Relaxed structures: NiAl on GaAs(110)

The contact is strained to fit the semiconductor's face, in one or more orientations, and the learned potential PET-MAD chose the terminations. DFT then relaxed each cell, with the semiconductor's middle held.

A periodic cell with two interfaces (Al28As26Ga25Ni27), relaxed in r2SCAN:
106
Lattice="4.0097 5.6706 0 -4.0097 5.6706 0 -2.4034 1.5615 40.2381" pbc="T T T"
Ga -2.005 2.835 0
Ga 2.005 2.835 0
As 0 4.253 0
As 0 9.924 0
Ga -4.01 5.671 2.005
Ga 0 5.671 2.005
As -2.005 7.088 2.005
As 2.005 7.088 2.005
Ga -2.005 2.835 4.01
As 0 4.253 4.01
Ga -2.005 8.506 4.01
As 0 9.924 4.01
Ga -4.01 5.671 6.015
Ga 0 5.671 6.015
As -2.005 7.088 6.015
As 2.005 7.088 6.015
As 0.003 4.151 7.935
Ga -2.053 2.807 8.044
Ga -1.949 8.504 8.028
As 0.006 9.982 8.043
Ga 0.031 5.628 9.824
Ga -4.062 5.82 10.013
As -1.933 7.092 10.035
As 1.917 7.184 10.118
Ni -2.481 2.998 11.907
As -0.503 4.346 11.97
Ga -0.679 7.661 12.125
As -0.343 10.183 12.09
Al 1.571 4.37 13.74
Ni -0.502 5.872 13.813
Al 1.534 7.275 13.828
Ni -0.463 3.001 13.909
Al -2.504 4.439 13.859
Al -2.539 7.25 13.918
Ni -4.508 5.847 14.003
Ni 1.506 5.833 15.797
Al -0.49 7.294 15.844
Al -0.503 1.599 15.923
Ni -2.473 3.04 15.915
Al -0.487 4.445 15.891
Ni -2.5 5.827 15.901
Ni -2.525 8.711 15.888
Al -0.5 10.071 15.897
Ni -0.495 3.005 17.943
Al 1.514 4.444 17.927
Ni -4.493 5.846 17.939
Ni -0.497 5.857 17.892
Al 1.508 7.25 17.909
Al -2.492 7.268 17.925
Ni -0.49 8.681 17.914
Al -2.495 4.436 17.951
Ni -2.483 3.006 19.944
Ni -2.505 8.682 19.941
Al -0.486 4.433 19.969
Ni -2.491 5.849 20.005
Ni 1.517 5.843 19.974
Al -4.499 7.256 19.974
Al -0.487 7.269 19.959
Al -0.49 10.093 19.977
Ni -0.491 2.983 22.043
Al -2.491 4.41 21.994
Ni -4.48 5.848 22.042
Ni -0.492 5.856 22.019
Al -2.492 7.278 22.004
Al 1.52 7.258 22.002
Ni -0.487 8.676 22.031
Al -2.49 10.094 21.992
Ni -2.478 2.985 24.043
Al -0.489 4.455 24
Ni -2.498 5.846 24.022
Ni 1.509 5.845 24.045
Ni -2.491 8.684 24.047
Al -4.496 7.219 24.139
Al -0.49 7.255 24.051
Al -0.487 10.122 24.058
Ni -0.475 3.155 25.964
Al -2.543 4.388 26.024
Ni -0.546 5.856 26.009
Ni -0.474 8.669 25.984
Al -2.429 10.084 26.045
Al -2.559 7.311 26.14
Al 1.58 7.281 26.171
Ga -0.395 9.877 28.037
Ga -0.371 4.266 28.078
As -2.382 5.873 28.224
As -2.321 11.516 28.276
As -4.398 8.68 30.204
As -0.377 8.661 30.196
Ga -2.392 7.275 30.267
Ga 1.627 7.263 30.287
Ga -0.392 4.404 32.22
As -2.401 5.815 32.229
Ga -0.389 10.059 32.212
As -2.39 11.478 32.241
Ga -2.403 7.232 34.224
Ga 1.606 7.232 34.224
As -4.408 8.65 34.224
As -0.398 8.65 34.224
Ga -0.398 4.397 36.228
As -2.403 5.814 36.228
Ga -0.399 10.067 36.228
As -2.403 11.485 36.228
Ga -2.403 7.232 38.233
Ga 1.606 7.232 38.233
As -4.408 8.65 38.233
As -0.398 8.65 38.233

A periodic cell with two interfaces (Al42As39Ga39Ni41), relaxed in r2SCAN:
161
Lattice="4.0097 5.6706 0 -8.0194 5.6706 0 -1.6651 1.2072 40.6041" pbc="T T T"
Ga -2.005 2.835 0
Ga 2.005 2.835 0
As -4.01 4.253 0
As 0 4.253 0
Ga -2.005 8.506 0
As -4.01 9.924 0
Ga -4.01 5.671 2.005
Ga 0 5.671 2.005
As -6.015 7.088 2.005
As -2.005 7.088 2.005
As 2.005 7.088 2.005
Ga -4.01 11.341 2.005
Ga -2.005 2.835 4.01
As -4.01 4.253 4.01
As 0 4.253 4.01
Ga -6.015 8.506 4.01
Ga -2.005 8.506 4.01
As -4.01 9.924 4.01
Ga -4.01 5.671 6.015
Ga 0 5.671 6.015
As -6.015 7.088 6.015
As -2.005 7.088 6.015
As 2.005 7.088 6.015
Ga -4.01 11.341 6.015
Ga -2.016 2.874 7.985
As -4.021 4.264 8.05
As -0.003 4.265 8.026
Ga -6.022 8.501 8.024
Ga -2.003 8.488 8.041
As -4.008 9.891 7.976
As 1.996 7.088 9.931
Ga -4.038 11.364 9.9
Ga -0.028 5.717 10.013
As -6.013 7.035 9.999
Ga -3.998 5.645 10.104
As -2.027 7.117 10.09
As -4.168 9.967 11.888
As 0.062 4.312 12.012
Ga -1.826 2.565 12.062
Ga -6.074 8.265 12.094
Ga -2.193 8.54 12.097
As -3.913 4.195 12.185
Ni -1.313 0.956 14.11
Al -7.297 5.208 14.11
Ni 0.054 5.508 14.137
Al -4.601 6.069 14.114
Al 2.083 4.222 14.243
Al -1.947 6.93 14.191
Al 0.696 7.878 14.243
Ni -3.927 8.418 14.161
Ni -1.274 9.339 14.209
Al -0.581 3.192 14.325
Ni -2.672 4.609 14.302
Ni -6.523 7.492 14.294
Al -1.256 5.095 16.223
Ni -5.952 5.594 16.17
Al 1.415 6.049 16.192
Ni -3.268 6.492 16.233
Al -7.972 6.995 16.202
Ni -0.614 7.441 16.22
Al -5.228 7.953 16.247
Al -2.613 8.876 16.204
Ni -4.577 10.32 16.179
Ni -1.988 2.768 16.285
Ni 0.774 3.675 16.258
Al -3.98 4.154 16.257
Ni 0.089 5.569 18.245
Al -3.279 10.775 18.241
Al -0.588 3.215 18.269
Ni -2.602 4.615 18.258
Al -4.614 6.04 18.262
Ni 2.736 6.537 18.261
Al -1.926 6.985 18.272
Ni -6.612 7.47 18.257
Al 0.705 7.934 18.287
Ni -3.919 8.382 18.29
Ni -1.306 9.377 18.265
Al -5.919 9.834 18.257
Ni -1.932 2.736 20.284
Ni 0.743 3.685 20.311
Al -3.942 4.152 20.3
Al -1.264 5.099 20.304
Ni -5.958 5.572 20.299
Al 1.409 6.043 20.306
Ni -3.268 6.507 20.285
Al -7.95 6.987 20.308
Al -5.272 7.93 20.307
Al -2.597 8.873 20.315
Ni -4.602 10.296 20.31
Ni -0.59 7.456 20.363
Al -0.616 3.19 22.342
Ni -2.606 4.632 22.329
Al -4.587 6.045 22.349
Ni -6.603 7.443 22.345
Al -5.94 9.815 22.341
Ni 0.067 5.551 22.363
Ni 2.76 6.498 22.362
Al -1.942 6.979 22.359
Al 0.759 7.925 22.367
Ni -3.948 8.412 22.356
Ni -1.242 9.345 22.351
Al -3.257 10.765 22.355
Ni 0.709 3.678 24.334
Al -2.561 8.887 24.343
Al -3.894 4.139 24.381
Al -1.289 5.077 24.394
Ni -5.888 5.549 24.394
Al 1.39 6.009 24.381
Al -7.915 6.968 24.415
Ni -0.594 7.431 24.387
Al -5.296 7.914 24.405
Ni -4.608 10.278 24.384
Ni -1.905 2.676 24.451
Ni -3.259 6.542 24.462
Ni -3.821 8.496 26.312
Ni -1.227 9.382 26.339
Al -0.528 3.024 26.416
Ni -2.616 4.598 26.416
Al -7.264 5.231 26.36
Ni 0.042 5.497 26.376
Ni 2.63 6.407 26.399
Al 0.726 7.892 26.437
Al -5.939 9.645 26.367
Al -4.631 6.204 26.462
Al -1.921 7.043 26.514
Ga -3.802 3.982 28.448
As -1.575 5.438 28.504
Ga -3.744 9.35 28.502
Ga 0.501 4.05 28.615
As -5.781 5.482 28.621
As -5.497 11.19 28.599
As -3.667 2.65 30.519
Ga -1.645 1.27 30.585
Ga -5.699 6.883 30.636
Ga -1.642 6.869 30.556
As -3.66 8.229 30.64
As -7.657 8.334 30.627
Ga -3.663 4.034 32.563
Ga 0.353 4.068 32.611
As -5.671 5.442 32.604
As -1.656 5.46 32.574
Ga -3.671 9.719 32.591
As -5.665 11.155 32.574
Ga -1.665 1.207 34.59
As -3.67 2.625 34.59
Ga -5.675 6.878 34.59
Ga -1.665 6.878 34.59
As -7.68 8.295 34.59
As -3.67 8.295 34.59
Ga -3.67 4.042 36.594
Ga 0.34 4.042 36.594
As -5.675 5.46 36.594
As -1.665 5.46 36.594
Ga -3.67 9.713 36.594
As -5.675 11.131 36.594
Ga -1.665 1.207 38.599
As -3.67 2.625 38.599
Ga -5.675 6.878 38.599
Ga -1.665 6.878 38.599
As -7.68 8.295 38.599
As -3.67 8.295 38.599

A periodic cell with two interfaces (Al40As45Ga45Ni32), relaxed in r2SCAN:
162
Lattice="0 5.6706 0 -12.0291 0 0 4.9821 2.814 43.8856" pbc="T T T"
Ga -10.024 2.835 0
Ga -6.015 2.835 0
Ga -2.005 2.835 0
As -8.019 4.253 0
As -4.01 4.253 0
As 0 4.253 0
As -10.024 1.418 2.005
As -6.015 1.418 2.005
As -2.005 1.418 2.005
Ga -8.019 5.671 2.005
Ga -4.01 5.671 2.005
Ga 0 5.671 2.005
Ga -10.024 2.835 4.01
Ga -6.015 2.835 4.01
Ga -2.005 2.835 4.01
As -8.019 4.253 4.01
As -4.01 4.253 4.01
As 0 4.253 4.01
As -10.024 1.418 6.015
As -6.015 1.418 6.015
As -2.005 1.418 6.015
Ga -8.019 5.671 6.015
Ga -4.01 5.671 6.015
Ga 0 5.671 6.015
Ga -10.026 2.819 8.035
Ga -6.014 2.839 8.017
Ga -2.009 2.839 8.017
As -8.028 4.246 8.014
As 0.005 4.246 8.015
As -4.011 4.256 8.018
As -6.023 1.409 10.014
As -2.002 1.41 10.015
Ga -8.02 5.672 10.007
Ga -4.013 5.668 10.027
Ga -0.005 5.672 10.007
As -10.027 1.417 10.064
Ga -6.015 2.794 12.031
Ga -2.01 2.796 12.03
Ga -10.027 2.909 12.041
As -4.013 4.181 11.99
As -8.005 4.267 12.012
As -0.02 4.27 12.014
As -5.986 1.304 14.015
As -2.039 1.313 14.016
Ga -4.008 5.404 14.091
Ga -8.098 5.568 14.092
Ga 0.066 5.572 14.093
As -10.029 1.651 14.154
Al -8.631 1.924 16.41
Al 0.581 1.92 16.41
Al -5.563 1.972 16.356
Al -2.487 1.974 16.357
Al -8.535 4.74 16.402
Al 0.484 4.741 16.405
Al -5.423 4.781 16.421
Al -2.633 4.776 16.414
Ni -7.022 3.345 17.7
Ni -1.028 3.346 17.706
Ni -4.028 3.277 17.801
Ni 1.985 3.387 17.824
Ni -7.015 6.2 17.769
Ni -1.04 6.201 17.771
Ni 1.988 6.166 17.845
Ni -4.023 6.263 17.797
Al -8.522 1.939 19.185
Al -5.562 1.939 19.188
Al -2.49 1.94 19.189
Al 0.466 1.938 19.186
Al -8.495 4.771 19.178
Al -5.522 4.77 19.172
Al -2.534 4.768 19.176
Al 0.442 4.771 19.186
Ni -4.03 3.34 20.558
Ni -7.027 3.357 20.566
Ni -1.028 3.35 20.578
Ni 1.989 3.356 20.555
Ni -7.026 6.186 20.573
Ni -4.028 6.204 20.553
Ni -1.032 6.188 20.583
Ni 1.989 6.184 20.559
Al -8.528 1.934 21.949
Al 0.487 1.932 21.949
Al -8.533 4.769 21.943
Al -5.524 4.772 21.944
Al -2.535 4.769 21.95
Al 0.48 4.767 21.949
Al -5.54 1.936 21.955
Al -2.53 1.934 21.956
Ni -4.038 3.349 23.326
Ni -1.022 3.347 23.339
Ni -7.036 3.367 23.346
Ni 1.998 3.352 23.316
Ni -7.034 6.174 23.341
Ni -4.036 6.191 23.332
Ni -1.023 6.19 23.343
Ni 1.994 6.185 23.321
Al -8.53 1.931 24.721
Al -5.542 1.932 24.724
Al -2.569 1.933 24.717
Al 0.523 1.933 24.71
Al -8.573 4.772 24.708
Al -5.502 4.772 24.708
Al -2.543 4.772 24.71
Al 0.5 4.771 24.71
Ni -1.022 3.328 26.048
Ni -7.041 3.424 26.098
Ni -4.048 3.362 26.125
Ni 2.005 3.362 26.122
Ni -7.036 6.109 26.093
Ni -1.021 6.218 26.069
Ni -4.044 6.177 26.193
Ni 1.994 6.179 26.189
Al -8.431 1.938 27.479
Al -5.641 1.942 27.473
Al -2.528 1.9 27.489
Al 0.478 1.901 27.486
Al -8.577 4.805 27.537
Al -5.501 4.803 27.538
Al -2.433 4.755 27.483
Al 0.385 4.752 27.483
As -1.034 4.475 29.737
Ga -7.051 2.555 29.801
Ga -2.963 2.72 29.799
Ga 0.9 2.724 29.797
As -5.075 4.126 29.875
As 3.008 4.133 29.875
Ga -1.033 5.73 31.85
Ga -5.045 5.614 31.858
Ga 2.979 5.616 31.859
As -7.047 6.999 31.899
As -3.055 7.088 31.877
As 0.989 7.09 31.875
As -1.032 4.235 33.824
Ga -7.047 2.815 33.861
Ga -3.039 2.82 33.882
Ga 0.975 2.82 33.881
As -5.036 4.228 33.873
As 2.972 4.228 33.873
Ga -1.032 5.635 35.853
Ga -5.044 5.655 35.871
Ga 2.98 5.655 35.871
As -7.047 7.072 35.868
As -3.031 7.061 35.872
As 0.966 7.062 35.872
Ga -7.047 2.814 37.871
Ga -3.037 2.814 37.871
Ga 0.972 2.814 37.871
As -5.042 4.232 37.871
As -1.032 4.232 37.871
As 2.977 4.232 37.871
Ga -5.042 5.649 39.876
Ga -1.032 5.649 39.876
Ga 2.977 5.649 39.876
As -7.047 7.067 39.876
As -3.037 7.067 39.876
As 0.972 7.067 39.876
Ga -7.047 2.814 41.881
Ga -3.037 2.814 41.881
Ga 0.972 2.814 41.881
As -5.042 4.232 41.881
As -1.032 4.232 41.881
As 2.977 4.232 41.881
